Relaxed structures from a DFT study of the (211) twin boundary in C11b MoSi2

They can include metastable forms and reference structures, such as a clean host or a free molecule. Learned potentials proposed many of the starting structures, and made any amorphous part.

One form of the boundary (MoSi2), relaxed in r2SCAN:
{"group": "P2_1/m", "cell": {"a": 4.517, "b": 25.791, "c": 6.396, "beta": 100.02}, "sites": [["Mo", "2e", 0.1198, 0.25, 0.3931], ["Mo", "4f", 0.0307, 0.0821, 0.1299], ["Mo", "4f", 0.2556, 0.6893, 0.0304], ["Mo", "4f", 0.3223, 0.527, 0.2899], ["Mo", "4f", 0.3836, 0.1359, 0.548], ["Si", "2e", 0.3325, 0.75, 0.3639], ["Si", "2e", 0.4145, 0.75, 0.7688], ["Si", "4f", 0.0731, 0.6172, 0.2591], ["Si", "4f", 0.1331, 0.0463, 0.516], ["Si", "4f", 0.1571, 0.6552, 0.6402], ["Si", "4f", 0.194, 0.2024, 0.7687], ["Si", "4f", 0.2227, 0.009, 0.9042], ["Si", "4f", 0.2851, 0.1728, 0.165], ["Si", "4f", 0.4219, 0.5628, 0.6775], ["Si", "4f", 0.4861, 0.1009, 0.9361]]}

One form of the boundary (MoSi2), relaxed in r2SCAN:
{"group": "P2_1/c", "cell": {"a": 6.396, "b": 25.838, "c": 4.517, "beta": 100.02}, "sites": [["Mo", "2a", 0, 0, 0], ["Mo", "4e", 0.159, 0.1085, 0.2864], ["Mo", "4e", 0.2566, 0.6635, 0.564], ["Mo", "4e", 0.3184, 0.2131, 0.56], ["Mo", "4e", 0.4193, 0.5544, 0.8545], ["Si", "4e", 0.034, 0.5909, 0.7573], ["Si", "4e", 0.0552, 0.6802, 0.0161], ["Si", "4e", 0.1178, 0.2015, 0.0154], ["Si", "4e", 0.1949, 0.0182, 0.5458], ["Si", "4e", 0.2249, 0.5731, 0.3096], ["Si", "4e", 0.3555, 0.1283, 0.8392], ["Si", "4e", 0.3696, 0.7356, 0.2105], ["Si", "4e", 0.3854, 0.0362, 0.098], ["Si", "4e", 0.4564, 0.6435, 0.1186]]}

The boundary's supercell (54 Mo and 108 Si atoms), relaxed in r2SCAN:
162
Lattice="9.3072 3.9741 0 -2.8638 7.9482 0 0 0 25.7905" pbc="T T T"
Mo 0.008 3.846 0.003
Mo 7.167 3.846 0.003
Mo 2.155 7.82 0.003
Si 0.003 1.266 0.466
Si 2.151 5.24 0.467
Si 4.299 9.214 0.467
Si 2.155 2.709 0.933
Si 4.302 6.683 0.933
Si 6.45 10.657 0.933
Mo 4.298 4.104 1.396
Mo -0.714 8.077 1.396
Mo 6.446 8.078 1.396
Si -0.72 5.496 1.895
Si 6.439 5.496 1.895
Si 1.428 9.471 1.895
Si -0.705 2.959 2.318
Si 6.454 2.959 2.318
Si 1.443 6.933 2.318
Mo 1.435 4.369 2.819
Mo 8.595 4.369 2.819
Mo 3.583 8.343 2.819
Si 1.428 1.789 3.302
Si 3.576 5.763 3.302
Si 5.724 9.737 3.302
Si 3.608 3.236 3.722
Si -1.404 7.21 3.723
Si 5.756 7.21 3.723
Mo -1.419 4.628 4.205
Mo 5.741 4.628 4.205
Mo 0.729 8.603 4.205
Si 0.685 6.029 4.702
Si 7.844 6.03 4.702
Si 2.833 10.004 4.702
Si 0.712 3.498 5.157
Si 7.871 3.498 5.157
Si 2.859 7.472 5.157
Mo 0.705 0.897 5.584
Mo 2.853 4.871 5.584
Mo 5 8.845 5.584
Si 2.895 2.285 5.919
Si -2.117 6.259 5.919
Si 5.042 6.259 5.919
Si -0.271 2.566 7.146
Mo -0.082 5.061 7.147
Mo 7.077 5.061 7.147
Si 1.877 6.54 7.146
Mo 2.065 9.035 7.147
Si 4.025 10.514 7.146
Si 4.684 3.851 7.151
Si -0.327 7.825 7.151
Si 6.832 7.826 7.151
Si 2.886 2.283 8.375
Si -2.126 6.258 8.375
Si 5.034 6.258 8.375
Mo 0.696 0.895 8.711
Mo 2.844 4.869 8.712
Mo 4.991 8.843 8.712
Si 0.704 3.497 9.138
Si 7.863 3.497 9.138
Si 2.851 7.471 9.138
Si 0.677 6.028 9.593
Si 7.837 6.028 9.593
Si 2.825 10.002 9.593
Mo -1.427 4.627 10.089
Mo 5.732 4.627 10.089
Mo 0.72 8.601 10.089
Si 3.599 3.235 10.572
Si -1.413 7.209 10.572
Si 5.746 7.209 10.572
Si 1.418 1.788 10.993
Si 3.566 5.762 10.993
Si 5.714 9.736 10.993
Mo 1.425 4.368 11.476
Mo 8.585 4.368 11.476
Mo 3.573 8.342 11.476
Si -0.715 2.958 11.976
Si 6.444 2.958 11.976
Si 1.433 6.932 11.976
Si -0.73 5.495 12.4
Si 6.43 5.496 12.4
Si 1.418 9.469 12.4
Mo 4.288 4.102 12.898
Mo -0.724 8.076 12.898
Mo 6.436 8.076 12.898
Si 2.145 2.708 13.362
Si 4.293 6.682 13.362
Si 6.44 10.656 13.362
Si -0.007 1.265 13.828
Si 2.141 5.239 13.828
Si 4.289 9.213 13.828
Mo -0.002 3.845 14.291
Mo 7.157 3.845 14.291
Mo 2.146 7.819 14.291
Si 5.016 2.452 14.79
Si 0.004 6.426 14.79
Si 7.164 6.426 14.79
Si 5.001 4.989 15.214
Si -0.011 8.963 15.214
Si 7.149 8.963 15.214
Mo 2.86 3.579 15.714
Mo -2.151 7.553 15.714
Mo 5.008 7.553 15.714
Si 0.72 2.185 16.197
Si 2.868 6.159 16.197
Si 5.016 10.133 16.197
Si 0.688 4.712 16.618
Si 7.847 4.712 16.618
Si 2.835 8.686 16.618
Mo 5.714 3.32 17.1
Mo 0.702 7.294 17.1
Mo 7.862 7.294 17.1
Si 3.611 1.919 17.597
Si -1.401 5.893 17.597
Si 5.759 5.893 17.597
Si 3.584 4.45 18.053
Si -1.428 8.424 18.053
Si 5.732 8.424 18.053
Mo 1.443 3.078 18.479
Mo 3.591 7.052 18.479
Mo 5.738 11.026 18.479
Si 1.401 5.664 18.814
Si 8.56 5.664 18.814
Si 3.549 9.638 18.814
Si 2.418 1.408 20.041
Mo 4.378 2.887 20.043
Si -0.388 4.097 20.046
Si 6.771 4.097 20.046
Si 4.566 5.382 20.041
Mo -0.634 6.861 20.043
Mo 6.526 6.861 20.043
Si 1.759 8.071 20.046
Si 6.714 9.356 20.041
Si 1.41 5.665 21.27
Si 8.569 5.665 21.27
Si 3.558 9.639 21.27
Mo 1.452 3.079 21.607
Mo 3.6 7.054 21.607
Mo 5.748 11.028 21.607
Si 3.592 4.451 22.034
Si -1.419 8.425 22.034
Si 5.74 8.425 22.034
Si 3.618 1.92 22.488
Si -1.393 5.894 22.488
Si 5.766 5.894 22.488
Mo 5.723 3.321 22.984
Mo 0.711 7.295 22.984
Mo 7.871 7.295 22.984
Si 0.697 4.713 23.468
Si 7.856 4.713 23.467
Si 2.845 8.688 23.467
Si 0.73 2.187 23.888
Si 2.877 6.161 23.889
Si 5.025 10.135 23.888
Mo 2.87 3.581 24.372
Mo -2.141 7.555 24.371
Mo 5.018 7.555 24.371
Si 5.011 4.99 24.872
Si -0.001 8.964 24.872
Si 7.158 8.964 24.872
Si 5.026 2.453 25.295
Si 0.014 6.427 25.295
Si 7.173 6.427 25.295

The cleaved cell (18 Mo and 36 Si atoms), relaxed in r2SCAN:
54
Lattice="5.0116 -3.9741 0 2.1478 3.9741 0 0 0 38.7905" pbc="T T F"
Si 2.685 2.364 6.954
Mo 0.692 0.855 7.442
Si 5.691 -0.478 7.834
Si 3.607 -1.969 8.282
Mo 3.583 0.663 8.755
Si 1.459 -0.753 9.132
Si 1.427 1.801 9.661
Mo 6.446 0.394 10.175
Si 4.301 -1.006 10.603
Si 4.299 1.536 11.037
Mo 2.161 0.138 11.543
Si 2.162 2.712 12.01
Si 5.02 -2.693 12.477
Mo 5.02 -0.121 12.955
Si 2.882 -1.516 13.435
Si 2.867 1.025 13.852
Mo 0.728 -0.385 14.363
Si 5.745 -1.78 14.843
Si 5.711 0.75 15.26
Mo 3.578 -0.643 15.756
Si 3.62 1.928 16.241
Si 1.446 0.485 16.699
Mo 6.465 -0.886 17.128
Si 4.272 -2.28 17.458
Mo 2.225 -1.081 18.692
Si 4.616 0.129 18.676
Si 2.414 1.414 18.695
Si 4.251 -2.281 19.926
Mo 6.443 -0.892 20.253
Si 1.429 0.48 20.682
Si 3.602 1.924 21.142
Mo 3.56 -0.648 21.636
Si 5.692 0.744 22.121
Si 5.725 -1.786 22.54
Mo 0.706 -0.391 23.017
Si 2.845 1.023 23.527
Si 2.862 -1.519 23.944
Mo 5.003 -0.124 24.442
Si 5.002 -2.701 24.914
Si 2.136 2.71 25.381
Mo 2.134 0.134 25.829
Si 4.287 1.534 26.311
Si 4.288 -1.011 26.782
Mo 6.437 0.39 27.248
Si 1.412 1.788 27.756
Si 1.417 -0.752 28.189
Mo 3.56 0.648 28.615
Si 3.553 -1.919 29.132
Si 5.734 -0.498 29.657
Mo 0.698 0.917 30.037
Si 2.87 2.258 30.51
Si 2.807 -0.225 30.956
Mo 4.966 1.109 31.348
Si 4.813 -1.357 31.836
